Relaxed structures from a DFT study of interstitial B at the Σ5 (310)[001] symmetric tilt grain boundary in CsCl-type RhAl

They can include metastable forms and reference structures, such as a clean host or a free molecule. Learned potentials proposed many of the starting structures, and made any amorphous part.

A periodic cell (Al78BRh78), relaxed in r2SCAN with the first 24 atoms held:
157
Lattice="8.9356 0 0 0 9.419 0 0 0 25.4271" pbc="T T T"
Rh 0 4.357 0
Rh 2.979 4.357 0
Rh 5.957 4.357 0
Al 1.489 8.92 0
Al 4.468 8.92 0
Al 7.446 8.92 0
Rh 0 1.324 1.293
Rh 2.979 1.324 1.293
Rh 5.957 1.324 1.293
Al 1.489 6.071 1.302
Al 4.468 6.071 1.302
Al 7.446 6.071 1.302
Al 1.489 3.238 1.938
Al 4.468 3.238 1.938
Al 7.446 3.238 1.938
Al 1.489 3.238 23.49
Al 4.468 3.238 23.49
Al 7.446 3.238 23.49
Rh 0 1.324 24.134
Rh 2.979 1.324 24.134
Rh 5.957 1.324 24.134
Al 1.489 6.071 24.125
Al 4.468 6.071 24.125
Al 7.446 6.071 24.125
Rh 0.001 7.962 2.072
Rh 2.979 7.962 2.072
Rh 5.958 7.962 2.07
Al 1.49 0.447 3.049
Al 4.467 0.447 3.048
Al 7.447 0.447 3.048
Rh 0 5.105 3.053
Rh 2.979 5.106 3.053
Rh 5.957 5.104 3.052
Rh 0 2.353 4.01
Rh 2.979 2.353 4.01
Rh 5.957 2.353 4.011
Al 1.489 7.06 3.96
Al 4.468 7.06 3.959
Al 7.447 7.06 3.959
Al 1.489 4.203 4.938
Al 4.467 4.203 4.938
Al 7.447 4.204 4.938
Rh 0 8.937 4.944
Rh 2.978 8.937 4.944
Rh 5.957 8.937 4.939
Rh 0 6.115 5.849
Rh 2.979 6.115 5.849
Rh 5.957 6.113 5.845
Al 1.489 1.42 5.859
Al 4.468 1.419 5.858
Al 7.446 1.42 5.857
Rh 2.98 3.298 6.833
Rh 5.957 3.301 6.837
Rh 8.934 3.298 6.833
Al 1.489 8.002 6.819
Al 4.472 8.002 6.816
Al 7.442 8.002 6.816
Rh 2.98 0.483 7.743
Rh 5.957 0.483 7.738
Rh 8.934 0.484 7.743
Al 1.489 5.206 7.734
Al 4.471 5.208 7.743
Al 7.443 5.208 7.743
Al 1.49 2.356 8.732
Al 4.472 2.353 8.733
Al 7.442 2.353 8.733
Rh 2.985 7.073 8.671
Rh 5.957 7.066 8.673
Rh 8.929 7.073 8.671
Rh 2.985 4.303 9.621
Rh 5.957 4.307 9.636
Rh 8.93 4.303 9.621
Al 1.49 8.995 9.623
Al 4.482 8.987 9.631
Al 7.432 8.987 9.632
Rh 2.98 1.456 10.639
Rh 5.957 1.467 10.637
Rh 8.934 1.456 10.639
Al 1.489 6.13 10.605
Al 4.487 6.171 10.739
Al 7.428 6.171 10.739
Al 1.489 3.375 11.408
Al 4.459 3.363 11.41
Al 7.454 3.363 11.41
Rh 0.036 8.051 11.399
Rh 2.943 8.051 11.398
Rh 5.956 8.099 11.403
Al 4.446 0.467 12.715
Al 7.469 0.468 12.714
Al 1.49 0.562 12.714
Rh 5.958 5.056 12.718
Rh 0.029 5.173 12.72
Rh 2.951 5.172 12.719
B 1.49 7.05 12.717
Al 1.491 3.376 14.024
Al 4.462 3.364 14.023
Al 7.456 3.364 14.023
Rh 0.038 8.053 14.029
Rh 2.944 8.053 14.029
Rh 5.96 8.1 14.024
Al 4.489 6.174 14.691
Al 7.429 6.174 14.692
Rh 0.001 1.456 14.791
Rh 2.983 1.456 14.791
Rh 5.96 1.467 14.794
Al 1.491 6.133 14.827
Rh 2.986 4.304 15.809
Rh 5.958 4.308 15.795
Rh 8.931 4.304 15.81
Al 1.491 8.995 15.806
Al 4.484 8.987 15.797
Al 7.434 8.987 15.798
Al 1.491 2.357 16.698
Al 4.473 2.354 16.697
Al 7.443 2.354 16.697
Rh 2.986 7.074 16.758
Rh 5.958 7.068 16.756
Rh 8.931 7.075 16.758
Rh 0 0.485 17.686
Rh 2.981 0.485 17.686
Rh 5.958 0.484 17.691
Al 1.49 5.207 17.695
Al 4.472 5.21 17.686
Al 7.444 5.21 17.686
Rh 0 3.299 18.596
Rh 2.981 3.299 18.596
Rh 5.958 3.302 18.592
Al 1.49 8.002 18.61
Al 4.472 8.003 18.613
Al 7.443 8.003 18.613
Al 1.49 1.42 19.57
Al 4.468 1.42 19.571
Al 7.447 1.42 19.571
Rh 0 6.116 19.58
Rh 2.979 6.116 19.58
Rh 5.957 6.114 19.583
Al 1.49 4.203 20.491
Al 4.467 4.204 20.491
Al 7.447 4.204 20.491
Rh 0.001 8.937 20.484
Rh 2.978 8.937 20.484
Rh 5.957 8.937 20.489
Rh -0.001 2.352 21.418
Rh 2.978 2.352 21.418
Rh 5.957 2.353 21.416
Al 1.489 7.06 21.468
Al 4.468 7.06 21.469
Al 7.447 7.06 21.469
Al 1.489 0.447 22.379
Al 4.467 0.447 22.379
Al 7.447 0.447 22.379
Rh 0 5.106 22.375
Rh 2.978 5.106 22.375
Rh 5.957 5.104 22.376
Rh 2.978 7.962 23.356
Rh 5.956 7.962 23.358
Rh 8.935 7.962 23.356

A periodic cell (Al78BRh78), relaxed in r2SCAN with the first 24 atoms held:
157
Lattice="8.9356 0 0 0 9.419 0 0 0 25.4271" pbc="T T T"
Rh 0 4.357 0
Rh 2.979 4.357 0
Rh 5.957 4.357 0
Al 1.489 8.92 0
Al 4.468 8.92 0
Al 7.446 8.92 0
Rh 0 1.324 1.293
Rh 2.979 1.324 1.293
Rh 5.957 1.324 1.293
Al 1.489 6.071 1.302
Al 4.468 6.071 1.302
Al 7.446 6.071 1.302
Al 1.489 3.238 1.938
Al 4.468 3.238 1.938
Al 7.446 3.238 1.938
Al 1.489 3.238 23.49
Al 4.468 3.238 23.49
Al 7.446 3.238 23.49
Rh 0 1.324 24.134
Rh 2.979 1.324 24.134
Rh 5.957 1.324 24.134
Al 1.489 6.071 24.125
Al 4.468 6.071 24.125
Al 7.446 6.071 24.125
Rh 0 7.964 2.08
Rh 2.978 7.963 2.076
Rh 5.958 7.962 2.076
Al 1.489 0.448 3.057
Al 4.467 0.446 3.056
Al 7.446 0.448 3.057
Rh -0.001 5.104 3.056
Rh 2.978 5.104 3.056
Rh 5.957 5.104 3.056
Rh 0 2.351 4.019
Rh 2.978 2.351 4.019
Rh 5.957 2.352 4.019
Al 1.489 7.06 3.968
Al 4.467 7.06 3.966
Al 7.447 7.06 3.968
Al 1.488 4.204 4.945
Al 4.467 4.204 4.945
Al 7.447 4.204 4.945
Rh 0 8.939 4.966
Rh 2.977 8.935 4.954
Rh 5.958 8.935 4.954
Al 1.488 1.417 5.876
Al 4.467 1.415 5.872
Al 7.446 1.417 5.876
Rh 0 6.113 5.856
Rh 2.978 6.113 5.855
Rh 5.957 6.113 5.855
Rh -0.001 3.299 6.846
Rh 2.978 3.301 6.844
Rh 5.957 3.301 6.844
Al 1.488 7.998 6.84
Al 4.467 7.997 6.836
Al 7.446 7.998 6.84
Rh -0.001 0.489 7.788
Rh 2.976 0.477 7.756
Rh 5.958 0.477 7.756
Al 1.486 5.207 7.758
Al 4.467 5.211 7.754
Al 7.449 5.207 7.758
Al 1.493 2.361 8.743
Al 4.467 2.352 8.732
Al 7.442 2.361 8.743
Rh -0.001 7.06 8.689
Rh 2.976 7.059 8.688
Rh 5.958 7.059 8.688
Rh -0.001 4.303 9.648
Rh 2.981 4.305 9.637
Rh 5.954 4.305 9.637
Al 4.467 8.959 9.649
Al 1.488 8.963 9.661
Al 7.446 8.963 9.66
Rh 2.984 1.443 10.616
Rh 5.951 1.443 10.616
Rh 8.934 1.472 10.676
Al 1.492 6.164 10.768
Al 4.467 6.172 10.761
Al 7.442 6.164 10.768
Al 1.557 3.362 11.421
Al 4.467 3.352 11.408
Al 7.377 3.362 11.422
Rh 2.981 8.085 11.419
Rh 5.952 8.085 11.419
Rh 8.934 8.073 11.415
Al 1.517 0.463 12.715
Al 4.468 0.508 12.715
Al 7.418 0.464 12.715
B -0.001 2.39 12.713
Rh 0.001 5.054 12.72
Rh 2.991 5.104 12.717
Rh 5.944 5.104 12.717
Al 1.558 3.361 14.009
Al 4.469 3.351 14.023
Al 7.379 3.361 14.009
Rh 0.002 8.07 14.011
Rh 2.984 8.083 14.008
Rh 5.955 8.084 14.007
Al 1.495 6.164 14.663
Al 4.469 6.173 14.67
Al 7.443 6.164 14.663
Rh 2.986 1.442 14.812
Rh 5.951 1.442 14.813
Rh 0.001 1.47 14.751
Rh 0.001 4.302 15.781
Rh 2.982 4.304 15.792
Rh 5.955 4.304 15.792
Al 1.49 8.961 15.767
Al 4.469 8.957 15.778
Al 7.448 8.961 15.766
Al 1.494 2.36 16.686
Al 4.468 2.351 16.697
Al 7.443 2.36 16.686
Rh 0.001 7.061 16.74
Rh 2.978 7.059 16.741
Rh 5.96 7.059 16.741
Rh 0 0.489 17.639
Rh 2.978 0.476 17.672
Rh 5.96 0.477 17.672
Al 1.487 5.207 17.671
Al 4.468 5.211 17.674
Al 7.45 5.207 17.671
Rh 0.001 3.298 18.582
Rh 2.979 3.301 18.584
Rh 5.958 3.301 18.584
Al 1.489 7.998 18.588
Al 4.468 7.997 18.592
Al 7.447 7.998 18.588
Al 1.489 1.417 19.552
Al 4.468 1.415 19.556
Al 7.447 1.417 19.552
Rh 0 6.113 19.572
Rh 2.978 6.112 19.573
Rh 5.957 6.112 19.573
Al 1.489 4.203 20.483
Al 4.468 4.203 20.483
Al 7.447 4.203 20.483
Rh 0 8.939 20.462
Rh 2.977 8.934 20.474
Rh 5.958 8.934 20.474
Rh 0 2.35 21.408
Rh 2.978 2.351 21.408
Rh 5.957 2.351 21.408
Al 1.489 7.059 21.459
Al 4.468 7.059 21.461
Al 7.447 7.059 21.459
Al 1.489 0.449 22.37
Al 4.468 0.448 22.372
Al 7.447 0.449 22.37
Rh 0 5.105 22.371
Rh 2.978 5.104 22.372
Rh 5.957 5.104 22.371
Rh 0 7.963 23.347
Rh 2.977 7.962 23.351
Rh 5.958 7.963 23.351

A periodic cell (Al78BRh78), relaxed in r2SCAN with the first 24 atoms held:
157
Lattice="8.9356 0 0 0 9.419 0 0 0 25.4271" pbc="T T T"
Rh 0 4.357 0
Rh 2.979 4.357 0
Rh 5.957 4.357 0
Al 1.489 8.92 0
Al 4.468 8.92 0
Al 7.446 8.92 0
Rh 0 1.324 1.293
Rh 2.979 1.324 1.293
Rh 5.957 1.324 1.293
Al 1.489 6.071 1.302
Al 4.468 6.071 1.302
Al 7.446 6.071 1.302
Al 1.489 3.238 1.938
Al 4.468 3.238 1.938
Al 7.446 3.238 1.938
Al 1.489 3.238 23.49
Al 4.468 3.238 23.49
Al 7.446 3.238 23.49
Rh 0 1.324 24.134
Rh 2.979 1.324 24.134
Rh 5.957 1.324 24.134
Al 1.489 6.071 24.125
Al 4.468 6.071 24.125
Al 7.446 6.071 24.125
Rh 0 7.96 2.073
Rh 2.979 7.96 2.075
Rh 5.957 7.961 2.075
Al 1.489 0.444 3.051
Al 4.468 0.444 3.051
Al 7.446 0.444 3.052
Rh 0 5.105 3.057
Rh 2.978 5.103 3.054
Rh 5.957 5.103 3.054
Rh -0.001 2.351 4.016
Rh 2.978 2.351 4.015
Rh 5.957 2.351 4.015
Al 1.489 7.057 3.964
Al 4.467 7.055 3.965
Al 7.446 7.057 3.964
Al 1.487 4.202 4.943
Al 4.467 4.203 4.941
Al 7.447 4.202 4.943
Rh -0.001 8.93 4.947
Rh 2.978 8.932 4.946
Rh 5.956 8.932 4.947
Al 1.489 1.414 5.862
Al 4.467 1.417 5.859
Al 7.445 1.414 5.862
Rh -0.001 6.11 5.862
Rh 2.975 6.107 5.852
Rh 5.96 6.107 5.852
Rh 2.977 3.3 6.843
Rh 5.957 3.3 6.844
Rh 8.935 3.298 6.846
Al 1.489 7.993 6.829
Al 4.467 7.988 6.825
Al 7.445 7.993 6.829
Rh 2.982 0.475 7.737
Rh 5.952 0.475 7.737
Rh 8.935 0.482 7.739
Al 4.467 5.207 7.746
Al 1.477 5.203 7.766
Al 7.456 5.203 7.766
Al 1.491 2.354 8.728
Al 4.467 2.35 8.725
Al 7.443 2.354 8.729
Rh 2.976 7.053 8.68
Rh 5.957 7.052 8.681
Rh 8.934 7.074 8.701
Rh 2.986 4.306 9.638
Rh 5.947 4.306 9.639
Al 4.466 8.935 9.635
Al 1.512 8.986 9.615
Al 7.421 8.986 9.616
Rh 8.935 4.295 9.666
Rh 2.997 1.421 10.61
Rh 5.936 1.42 10.61
Rh 8.934 1.472 10.618
Al 1.472 6.155 10.757
Al 4.466 6.169 10.78
Al 7.46 6.155 10.755
Al 1.581 3.275 11.385
Al 4.465 3.332 11.408
Al 7.352 3.273 11.385
Rh 2.97 8.077 11.408
Rh 5.961 8.077 11.409
Rh 8.934 8.158 11.379
Al 1.487 0.497 12.715
Al 4.467 0.466 12.715
Al 7.447 0.498 12.714
Rh 8.934 4.651 12.714
Rh 2.975 5.061 12.716
Rh 5.961 5.06 12.717
B 8.924 6.645 12.715
Al 1.582 3.275 14.045
Al 4.469 3.333 14.023
Al 7.356 3.273 14.047
Rh 2.974 8.077 14.018
Rh 5.965 8.076 14.018
Rh 0 8.157 14.049
Al 1.475 6.156 14.672
Al 4.469 6.17 14.651
Al 7.461 6.156 14.676
Rh 3 1.421 14.82
Rh 5.939 1.419 14.819
Rh 0.003 1.472 14.813
Rh 0.001 4.295 15.763
Rh 2.988 4.305 15.791
Rh 5.949 4.305 15.792
Al 4.469 8.934 15.792
Al 1.515 8.984 15.813
Al 7.423 8.984 15.814
Al 1.493 2.354 16.701
Al 4.469 2.35 16.705
Al 7.444 2.354 16.701
Rh 0.001 7.073 16.728
Rh 2.979 7.053 16.748
Rh 5.959 7.053 16.748
Rh 0.001 0.481 17.69
Rh 2.984 0.475 17.691
Rh 5.954 0.475 17.691
Al 1.479 5.203 17.663
Al 4.469 5.207 17.682
Al 7.458 5.203 17.663
Rh 0.001 3.298 18.582
Rh 2.979 3.3 18.585
Rh 5.959 3.3 18.585
Al 1.49 7.992 18.599
Al 4.468 7.987 18.603
Al 7.447 7.992 18.599
Al 1.49 1.414 19.567
Al 4.468 1.417 19.569
Al 7.446 1.414 19.567
Rh 0 6.11 19.567
Rh 2.975 6.107 19.576
Rh 5.96 6.107 19.576
Al 1.488 4.201 20.485
Al 4.468 4.202 20.487
Al 7.448 4.201 20.485
Rh 0 8.93 20.48
Rh 2.979 8.931 20.481
Rh 5.957 8.931 20.482
Rh 0 2.35 21.411
Rh 2.978 2.351 21.412
Rh 5.957 2.35 21.412
Al 1.489 7.057 21.463
Al 4.468 7.054 21.463
Al 7.447 7.057 21.463
Al 1.489 0.445 22.376
Al 4.468 0.445 22.376
Al 7.446 0.445 22.376
Rh 0 5.105 22.371
Rh 2.978 5.103 22.374
Rh 5.958 5.103 22.373
Rh 2.978 7.96 23.352
Rh 5.956 7.961 23.352
Rh 8.935 7.96 23.354

A slab (Al78BRh78), relaxed in r2SCAN with the first 24 atoms held:
157
Lattice="8.9356 0 0 0 9.419 0 0 0 38.47" pbc="T T F"
Al 1.491 3.22 15.878
Al 4.47 3.22 15.878
Al 7.448 3.22 15.878
Rh 0.002 1.298 16.538
Rh 2.98 1.298 16.538
Rh 5.959 1.298 16.538
Al 1.491 6.065 16.52
Al 4.47 6.065 16.52
Al 7.448 6.065 16.52
Rh 0.002 4.334 17.822
Rh 2.98 4.334 17.822
Rh 5.959 4.334 17.822
Al 1.491 8.882 17.813
Al 4.47 8.882 17.813
Al 7.448 8.882 17.813
Rh 0.002 1.294 19.109
Rh 2.98 1.294 19.109
Rh 5.959 1.294 19.109
Al 1.491 6.041 19.126
Al 4.47 6.041 19.126
Al 7.448 6.041 19.126
Al 1.491 3.213 19.758
Al 4.47 3.213 19.758
Al 7.448 3.213 19.758
Al 1.491 3.169 6.454
Al 4.481 3.23 6.492
Al 7.437 3.23 6.491
Rh 5.959 1.407 7.33
Rh 2.99 1.454 7.348
Rh 8.927 1.454 7.348
B 1.491 5.931 7.989
Al 1.491 8.958 8.047
Rh 0.062 4.365 8.142
Rh 2.92 4.366 8.141
Al 4.46 8.913 8.071
Al 7.457 8.912 8.071
Rh 5.959 4.262 8.186
Rh 0.061 7.09 9.041
Rh 2.922 7.09 9.042
Al 1.491 2.405 9.114
Al 4.49 2.383 9.123
Al 7.427 2.383 9.123
Rh 5.958 7.138 9.108
Al 4.477 5.243 9.975
Al 7.441 5.244 9.975
Rh 0 0.467 10.063
Rh 2.981 0.467 10.063
Rh 5.958 0.486 10.073
Al 1.491 5.171 10.156
Al 1.491 7.988 10.94
Al 4.484 7.989 10.944
Al 7.434 7.989 10.944
Rh 2.991 3.301 10.993
Rh 5.959 3.318 11.005
Rh 8.927 3.3 10.993
Al 1.49 1.404 11.932
Al 4.474 1.404 11.936
Al 7.443 1.404 11.936
Rh 2.992 6.107 11.969
Rh 5.959 6.099 11.971
Rh 8.926 6.107 11.969
Al 1.491 4.195 12.886
Al 4.473 4.201 12.877
Al 7.445 4.201 12.877
Rh 0.001 8.92 12.851
Rh 2.981 8.921 12.851
Rh 5.958 8.923 12.86
Rh 0.001 2.338 13.811
Rh 2.98 2.338 13.811
Rh 5.958 2.34 13.815
Al 1.491 7.049 13.837
Al 4.475 7.051 13.842
Al 7.443 7.051 13.842
Al 1.491 0.434 14.751
Al 4.468 0.435 14.753
Al 7.449 0.435 14.753
Rh 0.001 5.091 14.777
Rh 2.981 5.091 14.777
Rh 5.959 5.091 14.782
Rh 0.002 7.951 15.732
Rh 2.98 7.951 15.732
Rh 5.959 7.952 15.738
Rh 0.001 7.934 19.903
Rh 2.979 7.934 19.903
Rh 5.958 7.935 19.903
Al 1.491 0.422 20.874
Al 4.469 0.422 20.874
Al 7.448 0.422 20.874
Rh 0.001 5.08 20.887
Rh 2.98 5.08 20.887
Rh 5.958 5.08 20.887
Rh 0.001 2.324 21.838
Rh 2.98 2.324 21.838
Rh 5.958 2.324 21.838
Al 1.49 7.029 21.795
Al 4.469 7.029 21.795
Al 7.448 7.029 21.795
Al 1.491 4.176 22.772
Al 4.469 4.176 22.772
Al 7.448 4.176 22.772
Rh 0.002 8.911 22.781
Rh 2.98 8.911 22.781
Rh 5.958 8.911 22.781
Al 1.49 1.392 23.69
Al 4.469 1.392 23.69
Al 7.447 1.392 23.69
Rh 0.001 6.087 23.699
Rh 2.98 6.087 23.699
Rh 5.958 6.087 23.698
Al 1.491 7.979 24.649
Al 4.469 7.979 24.649
Al 7.447 7.979 24.649
Rh 0.002 3.264 24.662
Rh 2.98 3.264 24.662
Rh 5.959 3.264 24.662
Rh 0.001 0.462 25.596
Rh 2.979 0.462 25.596
Rh 5.958 0.462 25.596
Al 1.49 5.155 25.598
Al 4.469 5.155 25.598
Al 7.447 5.155 25.598
Rh 0.001 7.052 26.519
Rh 2.979 7.052 26.519
Rh 5.958 7.052 26.519
Al 1.49 2.333 26.576
Al 4.469 2.333 26.576
Al 7.447 2.333 26.576
Rh 0.001 4.207 27.451
Rh 2.979 4.207 27.451
Rh 5.958 4.207 27.451
Al 1.49 8.972 27.481
Al 4.469 8.972 27.481
Al 7.447 8.972 27.481
Al 1.49 6.107 28.411
Al 4.468 6.107 28.411
Al 7.447 6.107 28.411
Rh 0.001 1.452 28.512
Rh 2.98 1.452 28.512
Rh 5.958 1.452 28.512
Rh 0.001 8.022 29.275
Rh 2.979 8.022 29.275
Rh 5.958 8.022 29.275
Al 1.49 3.331 29.484
Al 4.468 3.331 29.484
Al 7.447 3.331 29.484
Rh 0 5.225 30.193
Rh 2.979 5.225 30.193
Rh 5.957 5.225 30.193
Al 1.49 0.415 30.344
Al 4.469 0.415 30.344
Al 7.447 0.415 30.344
Al 1.49 6.965 31.217
Al 4.468 6.965 31.217
Al 7.447 6.965 31.217
Rh 0.001 8.77 31.982
Rh 2.979 8.77 31.982
Rh 5.958 8.77 31.982

A slab (Al78BRh78), relaxed in r2SCAN with the first 24 atoms held:
157
Lattice="8.9356 0 0 0 9.419 0 0 0 38.47" pbc="T T F"
Al 1.491 3.22 15.878
Al 4.47 3.22 15.878
Al 7.448 3.22 15.878
Rh 0.002 1.298 16.538
Rh 2.98 1.298 16.538
Rh 5.959 1.298 16.538
Al 1.491 6.065 16.52
Al 4.47 6.065 16.52
Al 7.448 6.065 16.52
Rh 0.002 4.334 17.822
Rh 2.98 4.334 17.822
Rh 5.959 4.334 17.822
Al 1.491 8.882 17.813
Al 4.47 8.882 17.813
Al 7.448 8.882 17.813
Rh 0.002 1.294 19.109
Rh 2.98 1.294 19.109
Rh 5.959 1.294 19.109
Al 1.491 6.041 19.126
Al 4.47 6.041 19.126
Al 7.448 6.041 19.126
Al 1.491 3.213 19.758
Al 4.47 3.213 19.758
Al 7.448 3.213 19.758
Al 1.492 3.183 6.507
Al 4.471 3.183 6.508
Al 7.449 3.183 6.508
Rh 0.002 1.373 7.343
Rh 2.981 1.373 7.343
Rh 5.959 1.373 7.343
Al 1.491 8.888 8.114
Al 4.47 8.888 8.114
Al 7.448 8.888 8.114
Rh 0.003 4.236 8.2
Rh 2.981 4.236 8.2
Rh 5.96 4.236 8.2
Al 1.492 2.372 9.122
Al 4.47 2.372 9.123
Al 7.449 2.372 9.122
Rh 0.001 7.109 9.135
Rh 2.98 7.109 9.135
Rh 5.958 7.109 9.135
Al 1.491 5.226 9.983
Al 4.47 5.226 9.983
Al 7.449 5.226 9.983
Rh 0.002 0.482 10.09
Rh 2.98 0.482 10.09
Rh 5.959 0.482 10.09
Al 1.491 7.98 10.947
Al 4.47 7.98 10.947
Al 7.448 7.98 10.947
Rh 0.002 3.309 11.011
Rh 2.981 3.309 11.011
Rh 5.96 3.309 11.011
Al 1.491 1.412 11.94
Al 4.47 1.412 11.94
Al 7.448 1.412 11.94
Rh 0.002 6.095 11.979
Rh 2.98 6.095 11.979
Rh 5.959 6.095 11.978
Al 1.491 4.202 12.873
Al 4.47 4.202 12.873
Al 7.448 4.202 12.873
Rh 0.002 8.921 12.862
Rh 2.98 8.921 12.862
Rh 5.959 8.921 12.862
Rh 0.002 2.343 13.82
Rh 2.98 2.343 13.82
Rh 5.959 2.343 13.82
Al 1.491 7.047 13.834
Al 4.47 7.047 13.834
Al 7.448 7.047 13.834
Al 1.491 0.436 14.751
Al 4.469 0.436 14.751
Al 7.448 0.436 14.751
Rh 0.002 5.09 14.783
Rh 2.98 5.09 14.783
Rh 5.959 5.09 14.783
Rh 0.002 7.951 15.736
Rh 2.981 7.951 15.736
Rh 5.959 7.951 15.736
Rh 0.002 7.934 19.902
Rh 2.98 7.934 19.902
Rh 5.958 7.934 19.901
Al 1.491 0.422 20.873
Al 4.469 0.422 20.872
Al 7.449 0.421 20.872
Rh 0.002 5.078 20.886
Rh 2.98 5.078 20.886
Rh 5.959 5.079 20.887
Rh 0.002 2.324 21.839
Rh 2.98 2.324 21.839
Rh 5.959 2.324 21.837
Al 1.491 7.027 21.794
Al 4.47 7.028 21.794
Al 7.448 7.028 21.794
Al 1.491 4.174 22.777
Al 4.47 4.174 22.776
Al 7.448 4.174 22.776
Rh 0.003 8.912 22.781
Rh 2.98 8.912 22.78
Rh 5.959 8.911 22.777
Al 1.491 1.395 23.692
Al 4.469 1.395 23.687
Al 7.45 1.395 23.687
Rh 0.001 6.082 23.692
Rh 2.982 6.082 23.691
Rh 5.96 6.084 23.697
Al 1.492 7.976 24.641
Al 4.472 7.977 24.642
Al 7.447 7.977 24.643
Rh 0.003 3.261 24.675
Rh 2.981 3.261 24.675
Rh 5.96 3.259 24.666
Rh 0 0.467 25.598
Rh 2.983 0.467 25.598
Rh 5.959 0.468 25.588
Al 4.473 5.148 25.599
Al 7.446 5.148 25.599
Al 1.492 5.153 25.594
Rh 2.986 7.045 26.494
Rh 5.959 7.049 26.514
Rh 8.932 7.045 26.494
Al 1.492 2.329 26.6
Al 4.475 2.327 26.605
Al 7.444 2.327 26.604
Al 1.492 8.98 27.447
Rh 0.004 4.214 27.479
Rh 2.979 4.214 27.478
Rh 5.96 4.195 27.455
Al 4.495 8.997 27.46
Al 7.424 8.997 27.46
Al 1.492 6.092 28.382
Al 4.473 6.084 28.415
Al 7.446 6.084 28.415
Rh 0.007 1.452 28.557
Rh 2.977 1.452 28.557
Rh 5.96 1.453 28.575
Rh 2.994 8.001 29.194
Rh 8.926 8.001 29.194
Rh 5.96 8.007 29.258
Al 4.405 3.333 29.522
Al 7.514 3.333 29.522
Al 1.492 3.369 29.518
Rh 5.96 5.146 30.174
Rh 0.076 5.336 30.305
Rh 2.907 5.336 30.305
Al 4.424 0.323 30.397
Al 7.496 0.323 30.397
Al 1.492 0.382 30.355
B 1.492 7.282 30.555
Al 4.611 6.856 31.271
Al 7.308 6.856 31.271
Rh 0.155 8.314 31.894
Rh 2.832 8.317 31.894
Rh 5.96 8.738 32.009
Al 1.495 6.108 32.374
